Relaxed structures from a DFT study of a free-standing (011) film of 12 cation layers cut from antipolar orthorhombic (Pbca) HfO2; indexed on a 10.0 × 5.2 × 5.0 Å cell, bare

They can include metastable forms, forms that only their symmetry keeps from distorting, and reference structures, such as a clean host or a free molecule. Many lattices were held, and may come from another functional. Learned potentials proposed many of the starting structures, and made any amorphous part.

A film (48 Hf and 96 O atoms), relaxed in r2SCAN+rVV10:
144
Lattice="7.2538 0 0 0 9.9764 0 0 0 35.5" pbc="T T F"
O 1.272 0.618 7.015
O 1.43 5.938 7.063
O 6.126 3.053 7.535
O 5.025 5.398 7.628
O 4.825 0.463 7.702
Hf 3.222 6.254 7.818
O 5.897 7.921 7.769
Hf 2.883 1.278 7.935
Hf 6.77 1.294 7.943
Hf 6.901 6.254 7.944
O 3.23 3.214 8.093
O 3.077 8.075 8.53
O 1.137 1.961 9.115
Hf 5.015 3.774 9.116
Hf 4.993 8.911 9.28
O 6.983 4.767 9.426
O 3.138 5.318 9.522
O 6.968 9.74 9.535
O 0.547 7.11 9.572
O 3.223 0.252 9.672
O 5.708 2.009 9.793
Hf 1.644 3.747 9.843
Hf 1.588 8.814 9.863
O 5.097 7.102 10.366
O 3.252 2.964 10.723
Hf 6.843 6.123 11.227
Hf 6.823 1.168 11.288
O 5.235 4.753 11.341
O 5.125 9.732 11.331
O 1.481 0.234 11.422
O 2.442 7.867 11.404
O 0.528 2.958 11.5
O 1.579 5.232 11.46
Hf 3.544 6.108 11.512
Hf 3.502 1.172 11.604
O 7.03 7.891 12.247
O 5.193 2.035 12.446
Hf 1.462 3.852 13.134
Hf 1.471 8.837 13.116
O 3.41 4.755 13.166
O 6.985 5.242 13.169
O 4.353 7.078 13.17
O 7.082 0.233 13.263
O 2.465 2.079 13.27
Hf 5.358 3.846 13.331
Hf 5.381 8.842 13.298
O 3.447 9.736 13.273
O 1.653 7.073 14.106
O 7.065 2.939 14.189
Hf 3.337 1.163 14.939
Hf 3.38 6.143 14.884
O 5.255 0.234 14.984
O 4.366 2.916 15.047
O 6.227 7.895 14.991
O 1.612 9.753 15.01
O 1.729 4.767 15.066
O 5.331 5.23 15.07
Hf 0.003 6.142 15.135
Hf 7.212 1.169 15.181
O 3.528 7.896 15.906
O 1.683 2.089 15.978
Hf 5.207 3.847 16.726
Hf 5.246 8.832 16.689
O 7.136 4.759 16.791
O 3.495 5.229 16.809
O 0.838 7.083 16.825
O 3.596 0.236 16.883
O 6.235 2.091 16.866
O 7.205 9.75 16.894
Hf 1.848 3.844 16.997
Hf 1.88 8.831 16.956
O 5.402 7.078 17.722
O 3.563 2.909 17.778
Hf 7.085 1.155 18.545
Hf 7.118 6.143 18.503
O 1.759 0.236 18.607
O 2.73 7.895 18.634
O 5.368 9.75 18.617
O 0.874 2.904 18.675
O 5.47 4.758 18.691
O 1.829 5.228 18.709
Hf 3.719 1.154 18.811
Hf 3.759 6.14 18.774
O 0.028 7.897 19.523
O 5.437 2.09 19.594
Hf 1.752 8.818 20.319
Hf 1.709 3.844 20.365
O 3.634 4.756 20.43
O 7.237 5.219 20.434
O 0.099 0.233 20.491
O 2.738 2.091 20.509
O 4.598 7.071 20.453
O 3.709 9.753 20.517
Hf 5.585 3.843 20.616
Hf 5.627 8.823 20.561
O 1.9 7.048 21.312
O 0.058 2.913 21.394
O 5.518 0.251 22.227
Hf 3.583 1.145 22.202
Hf 3.606 6.141 22.169
O 6.499 7.907 22.23
O 1.882 9.753 22.237
O 4.612 2.908 22.331
O 1.98 4.744 22.331
O 5.555 5.232 22.334
Hf 0.239 1.15 22.384
Hf 0.249 6.135 22.365
O 3.771 7.951 23.054
O 1.935 2.096 23.253
Hf 5.462 8.814 23.896
Hf 5.42 3.879 23.989
O 0.132 4.756 24.04
O 1.183 7.029 24
O 6.523 2.12 24.097
O 0.229 9.752 24.078
O 3.839 0.255 24.169
O 3.729 5.234 24.159
Hf 2.141 8.819 24.213
Hf 2.121 3.864 24.273
O 5.712 7.024 24.779
O 3.867 2.885 25.133
Hf 0.123 1.173 25.637
Hf 0.066 6.24 25.658
O 3.256 7.978 25.709
O 5.741 9.736 25.828
O 1.164 2.878 25.929
O 1.997 0.247 25.966
O 5.826 4.669 25.979
O 1.982 5.22 26.074
Hf 3.971 1.076 26.22
Hf 3.95 6.213 26.387
O 0.573 8.026 26.385
O 5.888 1.911 26.971
O 5.733 6.773 27.41
Hf 2.064 3.734 27.556
Hf 2.194 8.693 27.557
Hf 6.081 8.71 27.565
O 3.069 2.068 27.73
Hf 5.743 3.732 27.683
O 4.138 9.524 27.798
O 3.94 4.59 27.873
O 2.837 6.934 27.967
O 0.281 4.05 28.438
O 0.438 9.369 28.485

A film (48 Hf and 96 O atoms), relaxed in r2SCAN+rVV10:
144
Lattice="7.2538 0 0 0 9.9764 0 0 0 35.6" pbc="T T F"
O 1.28 0.609 7.02
O 1.438 5.93 7.07
O 6.133 3.044 7.539
O 5.033 5.389 7.629
O 4.833 0.455 7.708
Hf 3.231 6.248 7.822
O 5.9 7.911 7.776
Hf 2.89 1.27 7.94
Hf 6.778 1.285 7.948
Hf 6.908 6.245 7.949
O 3.237 3.207 8.098
O 3.084 8.068 8.537
O 1.144 1.954 9.118
Hf 5.022 3.766 9.119
Hf 5 8.904 9.286
O 6.989 4.759 9.43
O 3.148 5.311 9.526
O 6.975 9.733 9.539
O 0.553 7.102 9.577
O 3.229 0.244 9.677
O 5.715 2.002 9.797
Hf 1.653 3.74 9.845
Hf 1.595 8.806 9.869
O 5.105 7.094 10.372
O 3.259 2.957 10.727
Hf 6.851 6.115 11.231
Hf 6.831 1.16 11.292
O 5.243 4.745 11.345
O 5.132 9.725 11.335
O 1.489 0.227 11.427
O 2.449 7.86 11.409
O 0.536 2.95 11.503
O 1.586 5.224 11.463
Hf 3.552 6.1 11.516
Hf 3.509 1.165 11.608
O 7.037 7.883 12.252
O 5.201 2.028 12.449
Hf 1.469 3.844 13.137
Hf 1.478 8.83 13.121
O 3.417 4.747 13.169
O 6.992 5.235 13.173
O 4.36 7.071 13.174
O 7.089 0.226 13.268
O 2.472 2.072 13.273
Hf 5.366 3.838 13.335
Hf 5.388 8.835 13.302
O 3.453 9.729 13.277
O 1.66 7.066 14.11
O 7.072 2.93 14.191
Hf 3.343 1.156 14.941
Hf 3.388 6.136 14.888
O 5.262 0.226 14.987
O 4.373 2.908 15.049
O 6.233 7.888 14.995
O 1.618 9.746 15.015
O 1.736 4.761 15.069
O 5.338 5.223 15.073
Hf 0.009 6.135 15.137
Hf 7.219 1.162 15.187
O 3.535 7.887 15.913
O 1.69 2.083 15.978
Hf 5.213 3.838 16.73
Hf 5.254 8.826 16.691
O 7.143 4.752 16.792
O 3.503 5.223 16.813
O 0.841 7.077 16.829
O 3.603 0.226 16.885
O 6.238 2.08 16.871
O 7.212 9.743 16.902
Hf 1.855 3.837 16.997
Hf 1.887 8.822 16.962
O 5.409 7.074 17.728
O 3.569 2.898 17.773
Hf 7.12 6.135 18.502
O 1.765 0.23 18.612
Hf 7.09 1.147 18.557
O 2.727 7.886 18.644
O 5.376 9.737 18.625
O 0.873 2.898 18.667
O 5.473 4.749 18.692
O 1.837 5.221 18.712
Hf 3.728 1.146 18.805
Hf 3.767 6.137 18.78
O 5.439 2.082 19.59
O 0.035 7.88 19.55
Hf 1.752 8.832 20.332
Hf 1.71 3.829 20.357
O 3.64 4.746 20.433
O 7.239 5.212 20.423
O 0.103 0.23 20.513
O 2.749 2.085 20.481
O 4.606 7.07 20.46
O 3.713 9.741 20.524
Hf 5.593 3.827 20.626
Hf 5.641 8.817 20.566
O 0.064 2.894 21.382
O 1.915 7.084 21.366
O 5.519 0.257 22.215
Hf 3.582 1.162 22.177
Hf 3.608 6.095 22.171
O 4.634 2.897 22.32
O 1.935 4.747 22.294
O 5.581 5.228 22.345
Hf 0.257 6.12 22.336
O 6.469 7.883 22.278
O 1.875 9.754 22.255
Hf 0.231 1.173 22.451
O 1.958 2.136 23.203
O 3.808 7.854 23.204
Hf 5.466 8.884 23.878
Hf 5.408 3.865 24.028
O 0.128 4.767 24.021
O 3.698 5.131 24.02
O 3.795 0.248 24.118
O 6.493 2.106 24.126
O 1.106 7.051 24.055
O 0.234 9.737 24.146
Hf 2.169 8.812 24.206
Hf 2.104 3.855 24.263
O 3.798 2.914 25.167
O 5.835 7.468 25.3
Hf 0.144 6.196 25.65
O 5.588 9.925 25.712
O 1.993 0.208 25.832
Hf 0.068 1.12 25.815
O 1.103 2.853 25.889
O 2.944 7.862 25.942
O 5.879 4.758 25.979
Hf 3.929 1.138 26.19
O 1.927 5.172 26.25
O 5.681 2.121 26.976
O 0.539 7.607 26.998
Hf 3.468 6.357 27.211
Hf 5.895 8.538 27.206
Hf 1.912 3.519 27.614
Hf 2.034 8.979 27.579
Hf 5.668 3.919 27.713
O 4.087 9.489 27.677
O 0.134 9.955 27.661
O 2.741 1.763 27.766
O 5.336 6.692 27.824
O 3.72 4.428 28.102
O 0.206 3.938 28.533
O 2.581 7.333 28.58

A film (48 Hf and 96 O atoms), relaxed in r2SCAN+rVV10:
144
Lattice="7.2538 0 0 0 9.9764 0 0 0 35.7" pbc="T T F"
O 6.395 2.637 7.016
O 1.515 6.032 7.065
O 5.255 5.543 7.495
O 3.64 3.277 7.768
O 6.234 8.208 7.832
O 1.587 0.016 7.934
O 4.889 0.482 7.921
Hf 3.307 6.053 7.884
Hf 6.942 0.992 8.018
Hf 7.063 6.452 7.984
Hf 3.08 1.433 8.39
Hf 5.507 3.613 8.384
O 1.183 2.365 8.598
O 3.294 7.851 8.62
O 7.047 4.799 9.347
Hf 5.046 8.834 9.407
O 3.096 5.213 9.618
O 6.032 2.11 9.655
O 0.619 7.118 9.709
Hf 1.653 8.851 9.783
O 6.983 9.763 9.766
O 3.386 0.046 9.886
Hf 1.576 3.775 9.948
O 3.141 2.504 10.296
O 5.177 7.059 10.431
Hf 6.87 6.117 11.336
Hf 6.806 1.16 11.393
O 1.487 0.235 11.453
O 0.615 2.921 11.543
O 2.481 7.866 11.473
O 5.18 9.725 11.481
O 5.276 4.842 11.58
O 1.593 5.205 11.577
Hf 3.566 6.107 11.571
Hf 3.509 1.088 11.72
O 5.166 2.118 12.395
O 7.016 7.836 12.397
Hf 1.489 8.801 13.149
O 7.099 0.219 13.346
O 2.505 2.089 13.32
Hf 1.463 3.852 13.263
O 3.393 4.745 13.255
O 7.04 5.225 13.305
O 4.339 7.076 13.279
Hf 5.366 3.877 13.43
Hf 5.392 8.812 13.422
O 3.455 9.716 13.384
O 7.059 2.889 14.235
O 1.657 7.08 14.218
Hf 3.332 1.157 15.033
Hf 3.381 6.146 14.975
O 5.26 0.232 15.076
O 4.368 2.903 15.14
O 6.223 7.888 15.119
O 1.616 9.742 15.089
O 1.736 4.762 15.176
O 5.334 5.227 15.166
Hf 0.01 6.144 15.241
Hf 7.221 1.141 15.272
O 1.685 2.095 16.047
O 3.534 7.889 16.013
Hf 5.207 3.836 16.821
Hf 5.246 8.829 16.795
O 7.137 4.753 16.887
O 3.501 5.226 16.909
O 0.843 7.077 16.935
O 3.598 0.234 16.975
O 6.243 2.083 16.959
Hf 1.883 8.825 17.048
O 7.209 9.743 16.994
Hf 1.854 3.84 17.096
O 5.406 7.079 17.832
O 3.563 2.897 17.866
Hf 7.085 1.151 18.649
Hf 7.115 6.135 18.601
O 1.759 0.232 18.703
O 2.726 7.892 18.738
O 5.371 9.741 18.722
O 0.872 2.898 18.762
O 5.468 4.75 18.788
O 1.832 5.222 18.81
Hf 3.723 1.147 18.902
Hf 3.762 6.14 18.875
O 5.435 2.086 19.683
O 0.03 7.88 19.65
Hf 1.747 8.834 20.425
Hf 1.705 3.831 20.456
O 3.634 4.748 20.53
O 7.233 5.213 20.521
O 0.099 0.233 20.608
O 2.745 2.088 20.577
O 4.6 7.072 20.558
O 3.708 9.743 20.621
Hf 5.587 3.829 20.722
Hf 5.636 8.819 20.664
O 0.058 2.895 21.478
O 1.909 7.086 21.463
O 5.513 0.259 22.313
Hf 3.576 1.163 22.275
Hf 3.602 6.098 22.268
O 4.629 2.899 22.418
O 1.929 4.75 22.392
O 5.576 5.23 22.442
Hf 0.251 6.123 22.434
O 6.462 7.885 22.377
O 1.869 9.756 22.352
Hf 0.226 1.174 22.548
O 1.952 2.139 23.3
O 3.802 7.856 23.303
Hf 5.459 8.887 23.977
Hf 5.402 3.868 24.126
O 0.122 4.77 24.12
O 3.692 5.133 24.117
O 3.788 0.25 24.216
O 6.487 2.108 24.224
O 1.099 7.054 24.154
O 0.227 9.74 24.244
Hf 2.162 8.815 24.304
Hf 2.098 3.857 24.361
O 3.792 2.916 25.266
O 5.828 7.472 25.401
Hf 0.139 6.2 25.75
O 5.581 9.929 25.811
O 1.985 0.211 25.931
Hf 0.061 1.123 25.914
O 1.096 2.856 25.987
O 2.934 7.864 26.043
O 5.873 4.762 26.079
Hf 3.922 1.141 26.29
O 1.921 5.175 26.35
O 5.673 2.124 27.078
O 0.53 7.608 27.102
Hf 3.458 6.362 27.316
Hf 5.887 8.541 27.306
Hf 1.904 3.521 27.713
Hf 2.025 8.984 27.68
Hf 5.66 3.923 27.812
O 4.079 9.493 27.776
O 0.126 9.958 27.762
O 2.732 1.765 27.865
O 5.326 6.697 27.929
O 3.712 4.431 28.203
O 0.199 3.942 28.631
O 2.572 7.34 28.684
